Relaxed structures: amorphous Si50B26Al24 oxide

A learned potential made each cell by melting and quenching, and DFT then relaxed it at 0 K.

A cell of the glass, with its volume free (Al9B9O63Si18), relaxed in r2SCAN+rVV10:
99
Lattice="10.8595 0 0 0 10.8595 0 0 0 10.8595" pbc="T T T"
O 4.12 0.718 0.053
O 2.155 8.162 0.136
O 10.663 2.486 0.185
O 6.47 10.447 0.196
O 5.154 3.692 0.294
O 9.723 5.297 0.752
Si 5.09 10.687 0.966
O 4.426 9.205 1.102
O 3.084 4.999 1.189
O 8.074 8.56 1.336
Si 3.01 8.578 1.44
Si 0.064 2.276 1.736
Si 4.454 4.172 1.656
B 2.475 6.028 1.767
O 1.207 1.131 1.918
O 1.15 6.235 1.862
Si 10.744 5.202 2.009
O 10.506 9.83 2.103
O 0.518 3.73 2.299
O 3.335 7.127 2.265
O 5.396 0.512 2.388
B 7.42 7.868 2.404
O 2.251 9.585 2.401
O 5.384 5.144 2.519
O 6.127 7.741 2.511
O 9.62 1.814 2.612
O 3.892 2.988 2.605
Si 0.979 10.548 2.619
Al 9.066 9.343 2.885
Al 4.978 6.665 3.145
O 7.678 10.317 3.223
O 8.403 7.662 3.357
O 10.162 5.6 3.5
Si 6.483 0.447 3.592
O 7.26 1.861 3.881
B 3.411 3.323 3.851
Si 8.862 1.967 4.036
O 3.222 4.639 4.225
O 0.921 10.808 4.213
O 9.137 3.451 4.611
O 3.159 2.279 4.687
O 9.69 9.22 4.664
O 5.643 0.117 4.929
Si 9.689 4.914 4.873
O 4.933 6.787 4.941
O 9.512 0.928 5.14
Al 8.676 7.784 5.187
Si 10.555 10.525 5.2
Al 3.977 5.377 5.611
O 8.713 5.997 5.627
O 7.123 8.265 5.716
Si 2.74 1.833 6.179
O 5.191 4.336 6.245
O 10.672 4.735 6.226
Si 5.696 7.726 6.177
O 1.132 1.958 6.311
O 4.667 8.969 6.335
Si 4.895 10.552 6.284
O 3.436 0.376 6.417
O 0.358 10.035 6.584
O 2.885 5.996 6.776
O 10.042 7.625 6.864
Al 10.839 3.058 6.952
O 3.438 2.759 7.322
O 9.154 2.92 7.391
Al 9.584 5.971 7.357
O 5.953 0.072 7.525
Si 4.869 3.482 7.542
O 5.785 6.878 7.523
Si 10.525 8.996 7.608
O 6.124 2.446 7.75
B 6.56 1.199 7.917
O 9.099 9.717 7.948
B 2.682 6.345 8.042
B 8.516 2.686 8.535
O 2.976 7.594 8.528
O 7.87 1.22 8.564
O 0.8 3.408 8.557
O 8.311 5.979 8.629
O 10.405 0.951 8.841
B 0.929 4.77 8.811
O 4.798 4.304 8.909
O 2.072 5.438 8.921
O 10.568 5.423 8.862
O 0.645 8.75 8.872
Si 9.094 0.084 8.99
Al 6.732 6.748 8.969
Si 2.188 8.662 9.433
O 2.993 10.049 9.439
O 8.422 3.411 9.633
Al 0.666 1.979 9.659
O 7.132 8.252 9.728
O 2.231 1.402 9.764
B 3.099 0.446 10.035
Al 9.121 5.005 9.969
B 5.423 4.558 10.105
O 6.206 5.648 10.234
O 8.845 10.267 10.416
Si 7.574 9.313 10.8

A cell of the glass, with its volume free (Al8B10O63Si18), relaxed in r2SCAN+rVV10:
99
Lattice="11.063 0 0 0 11.063 0 0 0 11.063" pbc="T T T"
O 6.952 8.59 0.202
Si 5.353 8.341 0.475
O 9.029 1.652 0.728
Si 1.514 10.984 0.665
O 0.388 7.176 0.84
Si 10.512 2.278 0.997
O 5.175 6.813 1.011
O 2.875 0.688 1.127
O 6.768 0.3 1.244
O 0.365 0.959 1.167
Si 3.767 6.034 1.229
O 1.375 9.549 1.432
O 4.9 9.476 1.54
O 2.797 7.226 1.739
Si 8.089 1.003 1.847
Si 1.374 7.995 1.798
O 9.197 6.076 2.139
O 10.508 3.332 2.241
O 3.992 4.824 2.273
Si 5.717 10.66 2.282
Si 3.193 0.99 2.71
O 8.593 8.31 2.683
O 7.621 2.258 2.77
O 8.876 10.953 2.758
O 4.8 0.773 2.879
B 8.498 6.965 2.862
Al 9.883 4.739 3.005
O 2.806 2.55 3.085
O 1.087 7.967 3.426
Si 3.256 4.06 3.517
Si 8.192 9.665 3.479
O 6.589 9.947 3.465
O 2.491 10.897 3.552
O 8.321 4.2 3.88
O 7.635 6.512 3.89
B 7.844 2.786 3.978
O 2.162 5.113 4.061
B 7.486 5.253 4.351
O 10.65 5.67 4.386
Al 1.865 9.537 4.398
Al 1.468 6.593 4.638
O 4.355 3.821 4.697
O 8.643 9.503 5.01
O 7.668 2.225 5.145
O 0.426 10.098 5.1
O 6.63 4.932 5.323
O 2.496 7.964 5.338
Si 5.156 4.557 5.852
Si 10.275 5.942 5.96
O 3.153 9.995 5.991
O 10.003 1.033 6.094
O 4.448 5.982 6.242
O 9.338 7.232 6.201
O 0.728 6.39 6.427
Si 9.047 8.805 6.394
Si 10.987 10.881 6.393
Al 8.519 1.683 6.548
B 2.901 8.647 6.512
O 4.646 0.749 6.565
O 9.699 4.615 6.637
B 3.739 10.891 6.845
O 5.322 3.644 7.161
B 4.778 6.873 7.194
O 4.223 8.172 7.18
O 10.152 9.657 7.186
O 7.448 0.388 7.292
O 1.073 0.289 7.412
O 7.723 8.952 7.361
B 8.643 4.254 7.485
O 1.925 8.674 7.642
O 8.373 2.967 7.708
B 7.194 10.127 7.686
Al 5.765 0.852 7.895
O 7.943 5.304 8.012
Al 1.297 7.051 8.028
O 5.757 6.767 8.137
O 3.557 10.541 8.25
O 2.761 6.206 8.459
O 6.041 10.167 8.457
Al 1.769 10.299 8.545
Al 4.621 9.14 8.677
Si 5.026 3.431 8.76
O 3.456 3.67 9.024
Si 6.751 5.757 8.98
O 5.499 1.958 9.13
O 0.123 7.34 9.232
O 1.049 4.639 9.459
Si 2.628 4.976 9.493
O 5.871 4.548 9.569
O 7.357 6.548 10.203
O 4.446 8.513 10.219
O 1.472 10.605 10.177
B 11.059 4.338 10.282
O 10.163 5.32 10.614
Si 10.486 6.937 10.62
O 10.956 3.063 10.719
B 7.847 7.685 10.766
O 9.182 7.884 10.819
O 3.121 5.396 10.965

A cell of the glass, with its volume free (Al9B9O63Si18), relaxed in r2SCAN+rVV10:
99
Lattice="10.7761 0 0 0 10.7761 0 0 0 10.7761" pbc="T T T"
Al 4.408 1.804 0.001
B 5.74 7.41 0.015
Al 3.649 5.304 0.205
O 0.158 5.558 0.346
Si 1.983 10.399 0.279
Si 10.219 6.973 0.448
O 0.319 10.693 0.431
O 2.766 1.043 0.505
O 3.645 3.425 0.478
O 8.43 1.136 0.696
O 5.745 1.113 0.819
O 0.49 2.797 0.878
O 5.82 8.223 1.125
Al 10.173 1.388 1.157
Al 2.232 2.61 1.212
O 2.382 9.193 1.247
Al 10.719 4.412 1.631
Si 7.055 1.263 1.717
O 3.119 5.877 1.76
O 10.237 7.254 2.042
B 6.708 7.867 2.098
O 9.154 4.088 2.231
O 7.923 8.512 2.236
O 7.005 2.753 2.317
B 3.225 9.107 2.333
O 3.828 10.287 2.683
O 10.237 1.133 2.847
O 2.333 2.332 2.905
B 3.146 6.569 2.904
O 6.365 6.82 2.89
O 7.293 0.244 2.97
O 3.357 7.949 3.012
O 0.916 4.488 3.094
Si 9.236 7.958 3.056
Si 8.041 3.565 3.247
O 10.059 9.104 3.835
O 4.76 1.815 3.949
Si 1.585 3.309 3.908
Si 4.362 0.253 4.006
O 7.275 4.71 4.052
O 2.979 5.93 4.145
O 8.708 6.88 4.127
B 6.96 10.355 4.144
Si 7.195 6.297 4.189
Si 9.9 1.581 4.329
O 8.604 2.527 4.396
O 5.664 10.2 4.518
O 0.385 2.547 4.843
O 7.873 9.782 4.995
O 3.16 0.159 5.098
Al 4.29 2.903 5.203
O 2.513 3.354 5.306
Si 9.471 9.646 5.254
O 9.967 0.41 5.445
O 6.504 6.912 5.47
Si 2.737 6.647 5.591
O 1.249 7.351 5.566
O 5.203 4.244 5.658
O 3.997 7.618 5.878
Al 1.177 2.647 6.485
O 9.831 5.963 6.528
O 9.952 8.66 6.454
Si 5.447 7.399 6.598
Si 3.182 0.536 6.66
O 4.352 1.819 6.737
Si 0.039 7.266 6.666
O 7.528 4.687 6.895
O 2.606 5.667 6.919
Si 5.913 4.636 7.036
O 1.836 1.22 7.119
O 5.973 8.694 7.332
O 3.597 10.026 7.456
O 0.085 3.269 7.587
Si 8.764 5.421 7.633
O 5.385 6.069 7.575
B 4.784 2.321 8.032
O 5.524 3.452 8.113
O 0.732 7.013 8.137
Si 2.25 6.375 8.379
O 8.263 6.783 8.374
B 9.867 3.172 8.512
O 3.162 7.702 8.562
O 9.226 4.379 8.784
Si 3.388 9.25 8.848
O 7 0.167 8.92
Al 6.192 9.445 8.862
O 4.335 1.645 9.075
O 9.471 2.02 9.126
O 2.083 9.944 9.532
Al 8.442 0.713 9.603
O 2.559 5.412 9.608
B 7.929 7.161 9.616
O 9.347 9.977 9.736
O 6.72 7.862 9.777
O 4.677 9.469 9.759
B 10.369 9.591 10.44
O 5.093 6.269 10.625
O 0.086 8.34 10.599
O 8.662 6.915 10.724

A cell of the glass, with its volume free (Al9B9O63Si18), relaxed in r2SCAN+rVV10:
99
Lattice="11.2147 0 0 0 11.2147 0 0 0 11.2147" pbc="T T T"
O 1.431 6.457 0.162
Si 8.606 9.266 0.31
O 5.671 7.402 0.391
O 6.971 0.748 0.476
Si 7.86 2.119 0.485
O 8.972 7.715 0.472
Si 0.58 5.253 0.882
O 8.001 5.384 1.069
O 5.433 10.035 1.056
O 0.512 10.161 1.239
Si 9.033 6.524 1.57
Al 4.891 8.386 1.569
O 8.105 9.988 1.636
O 10.521 5.923 1.658
O 3.192 8.47 1.832
O 1.661 4.666 1.946
O 8.097 2.393 2.093
Al 6.615 10.9 2.107
O 0.075 1.212 2.155
B 0.29 11.08 2.164
O 3.961 5.169 2.285
B 2.63 5.509 2.412
O 5.863 1.257 2.866
B 2.516 7.984 2.877
O 8.551 7.156 2.956
Si 6.876 2.521 3.135
O 6.254 3.989 3.069
O 2.254 6.651 3.072
O 5.506 7.84 3.109
Si 4.833 4.637 3.544
O 0.292 10.751 3.589
Si 0.205 1.35 3.816
O 6.377 10.327 3.782
O 2.04 8.839 3.88
O 10.718 8.208 4.018
O 1.615 1.867 4.264
O 4.033 3.509 4.303
B 5.428 7.212 4.269
Si 9.267 7.549 4.355
Si 0.61 9.279 4.418
O 5.17 5.896 4.513
O 10.133 1.698 4.636
Al 6.01 0.606 4.707
O 7.266 1.961 4.661
Al 3.073 2.35 5.058
O 9.41 6.159 5.132
O 8.41 8.645 5.141
Al 6.839 9.278 5.094
O 4.325 0.909 5.297
O 5.718 7.945 5.457
Al 8.794 2.136 5.67
O 8.704 3.781 6.029
O 0.451 9.755 5.958
O 2.432 10.932 5.975
O 6.745 10.776 6.133
B 3.646 0.201 6.325
Si 8.69 5.335 6.334
B 1.21 10.728 6.578
O 2.774 2.706 6.696
O 7.254 5.934 6.727
O 8.528 0.945 6.899
Al 5.868 6.932 6.997
B 7.843 11.028 7.018
O 4.343 6.278 7.418
O 4.155 11.21 7.538
O 0.718 0.26 7.574
O 9.74 5.586 7.566
O 8.171 10.043 7.925
O 6.202 8.248 8.124
Si 3.222 2.849 8.222
B 4.812 0.779 8.474
O 4.698 2.145 8.457
Si 3.467 5.948 8.703
Si 7.555 8.785 8.732
O 10.899 2.402 8.801
O 3.17 4.354 8.774
O 2.07 6.806 8.772
Si 0.789 1.245 8.879
O 8.564 7.55 8.95
Si 9.48 6.231 8.984
O 2.245 1.899 9.102
O 5.526 0.098 9.372
O 10.835 6.673 9.655
O 8.899 4.863 9.868
Si 1.096 7.214 9.99
Al 10.214 3.262 10.125
O 6.42 5.732 10.101
O 4.166 6.42 10.091
O 0.64 0.249 10.155
O 1.019 8.827 10.213
O 7.373 9.418 10.323
B 5.4 6.542 10.626
O 9.833 9.935 10.726
Si 7.51 4.845 10.85
Si 0.222 10.087 10.826
Al 6.132 10.689 10.784
O 9.235 2.101 10.933
O 6.98 3.337 11.056
O 0.097 4.124 11.093

A cell of the glass, with its volume free (Al8B10O63Si18), relaxed in r2SCAN+rVV10:
99
Lattice="11.0402 0 0 0 11.0402 0 0 0 11.0402" pbc="T T T"
O 7.431 4.119 0.036
O 7.593 9.173 0.158
Si 5.971 4.776 0.28
O 4.727 3.782 0.413
Si 3.901 8.103 0.449
B 10.978 0.044 0.489
Al 10.591 3.026 0.535
B 7.701 2.985 0.777
O 8.591 6.824 0.763
O 10.749 1.304 0.941
O 6.773 2.058 0.961
O 5.355 8.271 1.094
O 8.957 2.881 1.377
O 0.742 3.836 1.432
Si 6.581 9.27 1.421
O 0.073 10.02 1.394
O 6.042 5.815 1.453
O 2.774 8.256 1.605
B 1.713 4.549 2
Al 7.494 6.567 2.04
O 6.013 10.618 1.971
O 1.635 5.924 2.055
O 8.973 10.722 2.08
B 10.004 9.833 2.168
Al 5.973 1.265 2.273
Al 9.208 1.382 2.369
O 2.827 3.973 2.581
Si 2.41 7.151 2.726
O 7.323 8.362 2.696
O 4.404 1.798 2.817
O 9.852 8.773 3.054
O 7.492 1.459 3.34
O 3.876 6.676 3.332
O 7.794 5.503 3.392
Si 3.249 2.687 3.462
O 10.43 1.727 3.568
O 1.788 2.018 3.883
Si 8.463 8.831 3.922
O 1.574 7.754 3.965
B 0.478 2.142 4.182
B 6.87 5.485 4.31
B 4.537 6.659 4.473
O 5.963 6.668 4.509
O 8.234 10.277 4.597
Si 7.585 0.711 4.791
O 3.862 3.287 4.859
O 0.124 5.777 5.013
O 8.226 7.738 5.073
Si 0.636 7.298 5.206
O 6.609 4.528 5.25
O 6.141 0.495 5.439
O 0.115 2.795 5.517
O 10.718 8.562 5.572
O 8.506 1.701 5.679
O 4.015 6.672 5.727
O 3.954 10.195 5.722
O 10.596 0.275 6.049
Al 6.785 7.592 6.008
Al 0.516 4.512 6.142
O 1.685 10.004 6.23
Si 9.985 1.734 6.303
Si 3.665 3.471 6.428
B 6.047 4.907 6.435
O 2.417 4.692 6.499
O 6.169 9.066 6.542
B 2.97 9.716 6.524
Si 0.109 9.858 6.472
Si 5.399 10.491 6.47
O 1.559 7.149 6.583
Si 2.884 6.31 6.815
O 5.004 4.257 7.005
O 6.559 6.084 7.062
O 3.247 2.243 7.288
O 3.304 8.974 7.648
O 10.821 4.674 7.652
O 9.853 2.294 7.782
O 5.159 0.208 7.854
O 10.572 9.594 7.941
O 3.56 6.395 8.252
O 8.294 4.424 8.399
Al 3.829 1.126 8.52
Si 9.784 3.783 8.515
Al 7.264 5.746 8.731
O 2.55 0.032 8.942
Si 2.772 9.51 9.109
O 7.768 7.258 9.306
O 1.411 8.717 9.52
Si 10.972 9.368 9.486
O 3.354 4.202 9.615
Si 3.993 5.679 9.608
O 5.697 5.447 9.732
O 4.203 1.985 9.98
O 10.261 3.567 10.013
O 9.932 8.402 10.201
O 10.979 10.83 10.199
O 3.83 9.148 10.276
B 4.07 3.231 10.352
Si 8.464 7.897 10.611
O 3.689 6.6 10.873
